Relaxed surfaces of GaFe7Co4 (P4/mmm)

Miller indices refer to the conventional cell with roughly a = 4.0 Å, c = 8.6 Å. A slab's termination, or an adsorbate's site, needn't be the most stable one. Unless it was free, the lattice is the bulk crystal's, which may come from another functional.

A (001) slab (4 Co, 7 Fe and 1 Ga atoms, net moment 26.8 μB), relaxed in r2SCAN with the first 6 atoms held:
12
Lattice="4.0064 0 0 0 4.0064 0 0 0 21.292" pbc="T T F"
Ga 0 0 5.768
Fe 2.003 2.003 5.909
Co 2.003 0 7.233
Co 0 2.003 7.233
Fe 0 0 8.645
Fe 2.003 2.003 8.667
Fe 2.003 0 10.102
Fe 0 2.003 10.102
Fe 0 0 11.626
Fe 2.003 2.003 11.628
Co 2.003 0 12.907
Co 0 2.003 12.907

A (001) slab with H added as an adsorbate (16 Co, 28 Fe, 4 Ga and 1 H atoms, net moment 107.3 μB), relaxed in r2SCAN with the first 24 atoms held:
49
Lattice="8.0127 0 0 0 8.0127 0 0 0 21.292" pbc="T T F"
Ga 0 0 5.768
Ga 4.006 0 5.768
Ga 0 4.006 5.768
Ga 4.006 4.006 5.768
Fe 2.003 2.003 5.909
Fe 6.01 2.003 5.909
Fe 2.003 6.01 5.909
Fe 6.01 6.01 5.909
Co 2.003 0 7.233
Co 6.01 0 7.233
Co 0 2.003 7.233
Co 4.006 2.003 7.233
Co 2.003 4.006 7.233
Co 6.01 4.006 7.233
Co 0 6.01 7.233
Co 4.006 6.01 7.233
Fe 0 0 8.645
Fe 4.006 0 8.645
Fe 0 4.006 8.645
Fe 4.006 4.006 8.645
Fe 2.003 2.003 8.667
Fe 6.01 2.003 8.667
Fe 2.003 6.01 8.667
Fe 6.01 6.01 8.667
Fe 2.009 0.01 10.101
Fe 0.01 2.009 10.101
Fe 4.004 2.013 10.103
Fe 2.013 4.004 10.103
Fe 6.022 3.996 10.099
Fe 3.996 6.022 10.099
Fe 8.001 6.011 10.096
Fe 6.011 8.001 10.096
Fe 4.014 0.009 11.613
Fe 2.009 2.009 11.643
Fe 6.015 1.988 11.598
Fe 0.009 4.014 11.613
Fe 4.032 4.032 11.595
Fe 1.988 6.015 11.598
Fe 5.992 5.992 11.617
Fe 8.01 8.01 11.581
Co 7.975 2.007 12.923
Co 4.037 2.1 12.901
Co 6.048 3.916 12.919
Co 2.1 4.037 12.901
Co 3.916 6.048 12.919
Co 7.955 6.074 12.906
Co 2.007 7.975 12.923
Co 6.074 7.955 12.906
H 1.611 1.611 13.393

A (001) slab with H added as an adsorbate (16 Co, 28 Fe, 4 Ga and 1 H atoms, net moment 107.3 μB), relaxed in r2SCAN with the first 24 atoms held:
49
Lattice="8.0127 0 0 0 8.0127 0 0 0 21.292" pbc="T T F"
Ga 0 0 5.768
Ga 4.006 0 5.768
Ga 0 4.006 5.768
Ga 4.006 4.006 5.768
Fe 2.003 2.003 5.909
Fe 6.01 2.003 5.909
Fe 2.003 6.01 5.909
Fe 6.01 6.01 5.909
Co 2.003 0 7.233
Co 6.01 0 7.233
Co 0 2.003 7.233
Co 4.006 2.003 7.233
Co 2.003 4.006 7.233
Co 6.01 4.006 7.233
Co 0 6.01 7.233
Co 4.006 6.01 7.233
Fe 0 0 8.645
Fe 4.006 0 8.645
Fe 0 4.006 8.645
Fe 4.006 4.006 8.645
Fe 2.003 2.003 8.667
Fe 6.01 2.003 8.667
Fe 2.003 6.01 8.667
Fe 6.01 6.01 8.667
Fe 6.017 0.001 10.099
Fe 0 2.003 10.096
Fe 4.008 2.003 10.102
Fe 2.014 4.008 10.101
Fe 6.017 4.005 10.099
Fe 3.993 6.01 10.1
Fe 8.005 6.01 10.103
Fe 2.014 8.011 10.101
Fe 0.008 0.001 11.595
Fe 1.999 2.003 11.585
Fe 6.012 2.003 11.634
Fe 0.008 4.005 11.595
Fe 4.028 4.021 11.61
Fe 1.993 6.01 11.646
Fe 5.982 6.01 11.602
Fe 4.028 7.998 11.61
Co 2.06 0.048 12.913
Co 0.012 2.003 12.92
Co 3.935 2.003 12.899
Co 2.06 3.958 12.913
Co 6.083 4.04 12.911
Co 3.968 6.01 12.919
Co 7.888 6.01 12.911
Co 6.083 7.98 12.911
H 1.743 2.003 13.368

A (001) slab with H added as an adsorbate (16 Co, 28 Fe, 4 Ga and 1 H atoms, net moment 107.1 μB), relaxed in r2SCAN with the first 24 atoms held:
49
Lattice="8.0127 0 0 0 8.0127 0 0 0 21.292" pbc="T T F"
Ga 0 0 5.768
Ga 4.006 0 5.768
Ga 0 4.006 5.768
Ga 4.006 4.006 5.768
Fe 2.003 2.003 5.909
Fe 6.01 2.003 5.909
Fe 2.003 6.01 5.909
Fe 6.01 6.01 5.909
Co 2.003 0 7.233
Co 6.01 0 7.233
Co 0 2.003 7.233
Co 4.006 2.003 7.233
Co 2.003 4.006 7.233
Co 6.01 4.006 7.233
Co 0 6.01 7.233
Co 4.006 6.01 7.233
Fe 0 0 8.645
Fe 4.006 0 8.645
Fe 0 4.006 8.645
Fe 4.006 4.006 8.645
Fe 2.003 2.003 8.667
Fe 6.01 2.003 8.667
Fe 2.003 6.01 8.667
Fe 6.01 6.01 8.667
Fe 6.01 0.003 10.101
Fe 4.013 2.003 10.098
Fe 8.006 2.003 10.098
Fe 2.003 4.013 10.098
Fe 6.01 4.003 10.101
Fe 0.003 6.01 10.101
Fe 4.003 6.01 10.101
Fe 2.003 8.006 10.098
Fe 2.003 2.003 11.555
Fe 4.013 4.013 11.606
Fe 8.006 4.013 11.606
Fe 6.01 6.01 11.605
Fe 4.013 8.006 11.606
Fe 8.006 8.006 11.606
Fe 6.01 2.003 11.662
Fe 2.003 6.01 11.662
Co 2.003 0.078 12.909
Co 0.078 2.003 12.909
Co 3.928 2.003 12.909
Co 2.003 3.928 12.909
Co 6.01 4.054 12.908
Co 4.054 6.01 12.908
Co 7.965 6.01 12.908
Co 6.01 7.965 12.908
H 2.003 2.003 13.345

A (001) slab (16 Co, 28 Fe and 4 Ga atoms, net moment 108.2 μB), relaxed in r2SCAN with the first 24 atoms held:
48
Lattice="8.0127 0 0 0 8.0127 0 0 0 21.292" pbc="T T F"
Ga 0 0 5.768
Ga 4.006 0 5.768
Ga 0 4.006 5.768
Ga 4.006 4.006 5.768
Fe 2.003 2.003 5.909
Fe 6.01 2.003 5.909
Fe 2.003 6.01 5.909
Fe 6.01 6.01 5.909
Co 2.003 0 7.233
Co 6.01 0 7.233
Co 0 2.003 7.233
Co 4.006 2.003 7.233
Co 2.003 4.006 7.233
Co 6.01 4.006 7.233
Co 0 6.01 7.233
Co 4.006 6.01 7.233
Fe 0 0 8.645
Fe 4.006 0 8.645
Fe 0 4.006 8.645
Fe 4.006 4.006 8.645
Fe 2.003 2.003 8.667
Fe 6.01 2.003 8.667
Fe 2.003 6.01 8.667
Fe 6.01 6.01 8.667
Fe 4 2.013 10.103
Fe 8.007 2.013 10.103
Fe 2.013 4 10.103
Fe 6.02 3.999 10.103
Fe 3.999 6.02 10.103
Fe 8.007 6.019 10.102
Fe 2.013 8.007 10.103
Fe 6.019 8.007 10.102
Fe 0.016 0.016 11.607
Fe 4.023 0.019 11.611
Fe 1.992 1.992 11.618
Fe 6 1.993 11.613
Fe 0.019 4.023 11.611
Fe 4.022 4.022 11.61
Fe 1.993 6 11.613
Fe 5.998 5.998 11.612
Co 3.947 2.079 12.923
Co 7.943 2.067 12.921
Co 2.079 3.947 12.923
Co 6.082 3.939 12.921
Co 3.939 6.082 12.921
Co 7.948 6.086 12.921
Co 2.067 7.943 12.921
Co 6.086 7.948 12.921

A (001) slab with S added as an adsorbate (16 Co, 28 Fe, 4 Ga and 1 S atoms, net moment 107.7 μB), relaxed in r2SCAN with the first 24 atoms held:
49
Lattice="8.0127 0 0 0 8.0127 0 0 0 21.292" pbc="T T F"
Ga 0 0 5.768
Ga 4.006 0 5.768
Ga 0 4.006 5.768
Ga 4.006 4.006 5.768
Fe 2.003 2.003 5.909
Fe 6.01 2.003 5.909
Fe 2.003 6.01 5.909
Fe 6.01 6.01 5.909
Co 2.003 0 7.233
Co 6.01 0 7.233
Co 0 2.003 7.233
Co 4.006 2.003 7.233
Co 2.003 4.006 7.233
Co 6.01 4.006 7.233
Co 0 6.01 7.233
Co 4.006 6.01 7.233
Fe 0 0 8.645
Fe 4.006 0 8.645
Fe 0 4.006 8.645
Fe 4.006 4.006 8.645
Fe 2.003 2.003 8.667
Fe 6.01 2.003 8.667
Fe 2.003 6.01 8.667
Fe 6.01 6.01 8.667
Fe 4.014 2.003 10.102
Fe 8.005 2.003 10.102
Fe 2.003 4.014 10.102
Fe 6.01 4.012 10.108
Fe 4.012 6.01 10.108
Fe 8.007 6.01 10.108
Fe 2.003 8.005 10.102
Fe 6.01 8.007 10.108
Fe 2.003 2.003 11.548
Fe 6.01 2.003 11.609
Fe 4.013 4.013 11.61
Fe 8.006 4.013 11.61
Fe 2.003 6.01 11.609
Fe 4.013 8.006 11.61
Fe 8.006 8.006 11.61
Fe 6.01 6.01 11.67
Co 6.01 0.084 12.922
Co 6.01 3.922 12.922
Co 0.084 6.01 12.922
Co 3.922 6.01 12.922
Co 4.026 2.003 12.951
Co 7.993 2.003 12.951
Co 2.003 4.026 12.951
Co 2.003 7.993 12.951
S 2.003 2.003 14.036

A (001) slab (16 Co, 28 Fe and 4 Ga atoms, net moment 107.7 μB), relaxed in r2SCAN with the first 24 atoms held:
48
Lattice="8.0127 0 0 0 8.0127 0 0 0 21.292" pbc="T T F"
Ga 0 0 5.768
Ga 4.006 0 5.768
Ga 0 4.006 5.768
Ga 4.006 4.006 5.768
Fe 2.003 2.003 5.909
Fe 6.01 2.003 5.909
Fe 2.003 6.01 5.909
Fe 6.01 6.01 5.909
Co 2.003 0 7.233
Co 6.01 0 7.233
Co 0 2.003 7.233
Co 4.006 2.003 7.233
Co 2.003 4.006 7.233
Co 6.01 4.006 7.233
Co 0 6.01 7.233
Co 4.006 6.01 7.233
Fe 0 0 8.645
Fe 4.006 0 8.645
Fe 0 4.006 8.645
Fe 4.006 4.006 8.645
Fe 2.003 2.003 8.667
Fe 6.01 2.003 8.667
Fe 2.003 6.01 8.667
Fe 6.01 6.01 8.667
Fe 2.003 0.004 10.105
Fe 0.004 2.003 10.105
Fe 4.004 2.002 10.106
Fe 2.002 4.004 10.106
Fe 6.009 4.01 10.106
Fe 4.01 6.009 10.106
Fe 8.01 6.009 10.106
Fe 6.009 8.01 10.106
Fe 0 0 11.619
Fe 6.011 2.004 11.597
Fe 4.006 4.006 11.618
Fe 8.011 4.005 11.618
Fe 2.004 6.011 11.597
Fe 4.005 8.011 11.618
Fe 2.003 2.003 11.659
Fe 6.009 6.009 11.658
Co 6.005 0.071 12.913
Co 4.08 1.999 12.913
Co 7.949 2 12.913
Co 6.004 3.942 12.913
Co 1.999 4.08 12.913
Co 0.071 6.005 12.913
Co 3.942 6.004 12.913
Co 2 7.949 12.913
